Relaxed structures from a DFT study of B on Si's site next to interstitial H in Si2N2O (Cmc21)

They can include metastable forms and reference structures, such as a clean host or a free molecule. Learned potentials proposed many of the starting structures, and made any amorphous part.

A periodic cell (BHN64O32Si63, charge +1, net moment 1 μB), relaxed in HSEsol:
161
Lattice="-4.4282 -8.2274 -9.672 4.4282 8.2274 -9.672 13.2845 2.7425 0" pbc="T T T"
N 1.955 -0.678 -17.692
N 11.368 2.046 -17.686
N 6.361 2.078 -17.667
O 8.856 1.157 -17.172
O 13.294 3.867 -17.174
Si 1.575 0.83 -16.918
Si 7.289 0.838 -16.925
Si 10.42 0.822 -16.929
Si 11.723 3.559 -16.93
N 2.497 -2.068 -15.26
N 1.957 0.67 -15.26
N 6.914 0.701 -15.257
N 10.8 0.673 -15.263
N 2.465 3.417 -15.255
N 11.335 3.415 -15.266
N 6.359 3.46 -15.237
O 0.005 -1.14 -14.759
O 8.843 -1.135 -14.747
O 4.433 1.62 -14.735
O 8.84 4.333 -14.697
Si 1.571 -0.829 -14.504
Si 7.279 -0.805 -14.507
Si 10.41 -0.823 -14.509
Si 2.862 1.92 -14.501
Si 5.999 1.946 -14.502
Si 11.721 1.913 -14.51
Si 7.285 4.691 -14.467
Si 10.415 4.652 -14.506
N 2.484 -3.421 -12.843
N 6.422 -3.407 -12.842
N 1.944 -0.681 -12.839
N 10.789 -0.693 -12.841
N 6.899 -0.646 -12.843
N 2.484 2.061 -12.837
N 6.398 2.127 -12.84
N 11.348 2.061 -12.844
N 10.772 4.806 -12.834
N 6.864 4.939 -12.795
N 15.208 7.544 -12.838
O -0.006 -4.348 -12.333
O 4.436 -1.622 -12.346
O 8.861 1.148 -12.333
O 4.408 3.901 -12.33
O 13.28 3.887 -12.346
O 8.712 6.55 -12.327
B 7.337 6.235 -12.151
Si -1.566 -4.662 -12.085
Si 1.564 -4.657 -12.09
Si 2.868 -1.92 -12.09
Si 6.006 -1.907 -12.091
Si 1.56 0.823 -12.09
Si 10.426 0.823 -12.091
Si 7.291 0.856 -12.093
Si 2.843 3.567 -12.086
Si 5.979 3.627 -12.096
Si 11.714 3.572 -12.095
Si 10.308 6.297 -12.098
N 7.086 6.235 -10.478
N -1.952 -4.809 -10.424
N 1.937 -4.804 -10.424
N 6.955 -4.811 -10.419
N 2.504 -2.065 -10.422
N 6.376 -2.058 -10.425
N 1.934 0.675 -10.422
N 6.912 0.704 -10.427
N 10.804 0.682 -10.426
N 2.465 3.419 -10.42
N 11.36 3.427 -10.423
N 6.336 3.463 -10.426
N 10.712 6.181 -10.42
N 11.314 8.907 -10.421
N 15.197 8.901 -10.421
H 7.986 6.685 -10.248
O 4.447 7.006 -9.969
O -0.009 -6.634 -9.911
O 4.445 -3.899 -9.926
O 0.007 -1.155 -9.911
O 8.854 -1.126 -9.931
O 4.418 1.617 -9.926
O 8.868 4.309 -9.893
O 13.248 7.068 -9.927
Si -1.564 -6.291 -9.653
Si 1.56 -6.299 -9.662
Si 2.877 -3.574 -9.678
Si 6.01 -3.569 -9.678
Si 1.573 -0.832 -9.674
Si 7.288 -0.808 -9.679
Si 10.418 -0.815 -9.672
Si 2.849 1.917 -9.673
Si 5.979 1.932 -9.677
Si 11.728 1.917 -9.673
Si 7.314 4.612 -9.666
Si 10.439 4.654 -9.665
Si 5.967 7.425 -9.664
Si 11.684 7.404 -9.678
Si 14.815 7.391 -9.671
Si 16.15 10.119 -9.683
N -1.938 -6.156 -7.995
N 2.499 -3.424 -8.011
N 6.384 -3.426 -8.013
N 1.949 -0.684 -8.004
N 6.923 -0.671 -8.011
N 10.789 -0.676 -8.006
N 2.494 2.057 -7.998
N 6.368 2.079 -8.015
N 11.349 2.065 -8.005
N 6.895 4.822 -8.027
N 10.816 4.81 -8.002
N 15.2 7.539 -8.006
N 11.334 7.56 -8.005
O -0.003 -4.326 -7.482
O 4.444 -1.601 -7.523
O 8.855 1.158 -7.485
O 4.416 3.899 -7.486
O 13.296 3.876 -7.483
O 8.856 6.609 -7.533
Si 2.885 -1.922 -7.276
Si 6.009 -1.921 -7.265
Si 1.576 0.816 -7.253
Si 7.288 0.832 -7.255
Si 10.422 0.83 -7.253
Si 2.849 3.568 -7.254
Si 5.982 3.574 -7.254
Si 10.429 6.313 -7.253
Si -1.57 -4.647 -7.242
Si 1.566 -4.641 -7.241
Si 11.729 3.563 -7.249
Si 7.293 6.307 -7.247
N 2.513 -2.06 -5.606
N 6.357 -2.075 -5.595
N 1.942 0.661 -5.57
N 6.896 0.677 -5.593
N 10.81 0.67 -5.59
N 2.466 3.413 -5.586
N 6.379 3.425 -5.596
N 11.367 3.413 -5.578
N 10.791 6.172 -5.586
O 4.422 1.612 -5.089
O 8.873 4.337 -5.06
O 8.827 -1.126 -5.042
O 0.019 -1.169 -4.932
Si 1.593 -0.856 -4.86
Si 7.251 -0.827 -4.828
Si 10.402 -0.829 -4.829
Si 2.859 1.919 -4.846
Si 5.991 1.923 -4.842
Si 11.709 1.905 -4.814
Si 7.303 4.655 -4.831
Si 10.443 4.661 -4.832
N 6.799 -0.679 -3.175
N 2.494 2.03 -3.165
N 6.352 2.069 -3.175
N 11.28 2.059 -3.165
N 2.076 -0.761 -3.134
O 8.808 1.086 -2.667
O 13.31 3.722 -2.697
Si 1.588 0.815 -2.391
Si 7.236 0.809 -2.42
Si 10.378 0.808 -2.415
Si 11.712 3.543 -2.421
N 1.935 0.684 -0.733

A periodic cell (BHN64O32Si63), relaxed in HSEsol:
161
Lattice="-4.4282 -8.2274 -9.672 4.4282 8.2274 -9.672 13.2845 2.7425 0" pbc="T T T"
N 1.951 -0.678 -17.679
N 6.363 2.066 -17.672
N 11.339 2.061 -17.673
O 8.849 1.148 -17.154
O 13.281 3.873 -17.159
Si 1.566 0.823 -16.927
Si 7.282 0.829 -16.916
Si 10.416 0.828 -16.917
Si 11.719 3.552 -16.903
N 2.491 -2.066 -15.258
N 1.928 0.676 -15.26
N 10.796 0.692 -15.257
N 2.464 3.43 -15.287
N 6.352 3.43 -15.262
N 6.907 0.685 -15.246
N 11.349 3.401 -15.228
O 4.402 1.608 -14.799
O 0.005 -1.161 -14.739
O 8.848 4.316 -14.728
O 8.881 -1.117 -14.64
Si 1.569 -0.83 -14.505
Si 7.304 -0.812 -14.482
Si 2.84 1.929 -14.528
Si 5.959 1.925 -14.52
Si 11.724 1.89 -14.473
Si 10.42 4.645 -14.501
Si 7.279 4.662 -14.509
Si 10.449 -0.767 -14.434
N 2.48 2.073 -12.855
N 15.198 7.551 -12.854
N 2.506 -3.429 -12.839
N 6.378 -3.425 -12.842
N 1.954 -0.681 -12.84
N 6.89 -0.672 -12.826
N 10.937 -0.566 -12.794
N 11.375 1.958 -12.779
N 6.262 2.078 -12.84
N 6.902 4.804 -12.841
N 10.787 4.757 -12.83
H 8.946 2.131 -12.605
O 8.748 1.206 -12.44
O 0.035 -4.372 -12.318
O 4.435 -1.609 -12.317
O 4.391 3.946 -12.315
O 13.282 3.857 -12.34
O 8.864 6.598 -12.345
Si 1.598 -4.674 -12.085
Si -1.537 -4.649 -12.084
Si 2.869 -1.923 -12.085
Si 5.999 -1.93 -12.078
B 11.005 0.717 -12.058
Si 1.571 0.824 -12.094
Si 7.195 0.844 -12.097
Si 11.72 3.515 -12.078
Si 2.833 3.578 -12.093
Si 5.947 3.591 -12.085
Si 7.293 6.309 -12.092
Si 10.429 6.28 -12.087
N 10.951 0.658 -10.587
N -1.938 -4.819 -10.433
N 1.966 -4.814 -10.418
N 6.922 -4.813 -10.423
N 2.499 -2.065 -10.419
N 6.396 -2.073 -10.416
N 1.953 0.686 -10.427
N 6.873 0.685 -10.425
N 2.462 3.426 -10.427
N 6.356 3.429 -10.426
N 11.354 3.425 -10.415
N 6.922 6.164 -10.425
N 10.792 6.157 -10.419
N 11.334 8.898 -10.422
N 15.223 8.907 -10.426
O 8.872 -1.053 -9.958
O 0 -6.624 -9.912
O 4.443 -3.879 -9.902
O 0.03 -1.117 -9.9
O 4.412 1.627 -9.901
O 8.855 4.329 -9.918
O 4.431 7.077 -9.905
O 13.275 7.089 -9.909
Si 10.454 -0.783 -9.759
Si -1.569 -6.312 -9.673
Si 1.567 -6.312 -9.668
Si 2.875 -3.568 -9.665
Si 6.012 -3.573 -9.661
Si 1.593 -0.815 -9.668
Si 7.301 -0.81 -9.681
Si 2.846 1.936 -9.663
Si 5.977 1.93 -9.663
Si 11.738 1.911 -9.704
Si 7.289 4.659 -9.672
Si 10.422 4.653 -9.668
Si 5.998 7.4 -9.672
Si 11.708 7.4 -9.666
Si 14.84 7.409 -9.667
Si 16.148 10.14 -9.667
N 10.801 -0.654 -8.068
N -1.951 -6.161 -8.011
N 2.489 -3.417 -8.001
N 6.379 -3.433 -7.991
N 1.968 -0.666 -8.002
N 6.929 -0.684 -8.008
N 2.473 2.084 -7.994
N 6.361 2.067 -8
N 11.324 2.06 -8.041
N 6.914 4.807 -8.006
N 10.796 4.807 -8.003
N 11.341 7.553 -7.999
N 15.217 7.557 -8.003
O -0.01 -4.335 -7.511
O 4.441 -1.607 -7.498
O 8.847 1.15 -7.49
O 4.421 3.892 -7.475
O 13.281 3.863 -7.508
O 8.863 6.623 -7.48
Si 1.555 -4.653 -7.259
Si -1.584 -4.642 -7.286
Si 2.874 -1.914 -7.252
Si 6.007 -1.924 -7.253
Si 1.566 0.831 -7.251
Si 7.282 0.824 -7.252
Si 10.417 0.825 -7.277
Si 11.713 3.556 -7.27
Si 7.295 6.309 -7.251
Si 2.849 3.586 -7.231
Si 5.99 3.572 -7.246
Si 10.432 6.31 -7.244
N 2.499 -2.056 -5.585
N 6.364 -2.079 -5.581
N 1.935 0.692 -5.584
N 6.893 0.669 -5.589
N 10.802 0.677 -5.61
N 6.38 3.419 -5.583
N 11.347 3.413 -5.6
N 2.474 3.454 -5.562
N 10.833 6.166 -5.583
O 0.007 -1.146 -5.074
O 8.844 -1.132 -5.1
O 4.417 1.619 -5.071
O 8.871 4.356 -5.087
Si 10.41 -0.818 -4.852
Si 1.573 -0.816 -4.835
Si 7.279 -0.831 -4.837
Si 2.848 1.942 -4.834
Si 5.988 1.917 -4.833
Si 11.721 1.912 -4.845
Si 7.303 4.659 -4.835
Si 10.441 4.66 -4.84
N 1.958 -0.669 -3.171
N 6.92 -0.703 -3.166
N 6.379 2.049 -3.171
N 2.465 2.092 -3.172
N 11.338 2.06 -3.178
O 8.849 1.142 -2.655
O 13.285 3.872 -2.664
Si 1.569 0.833 -2.418
Si 7.287 0.807 -2.415
Si 10.416 0.826 -2.421
Si 11.72 3.559 -2.418
N 1.942 0.675 -0.754
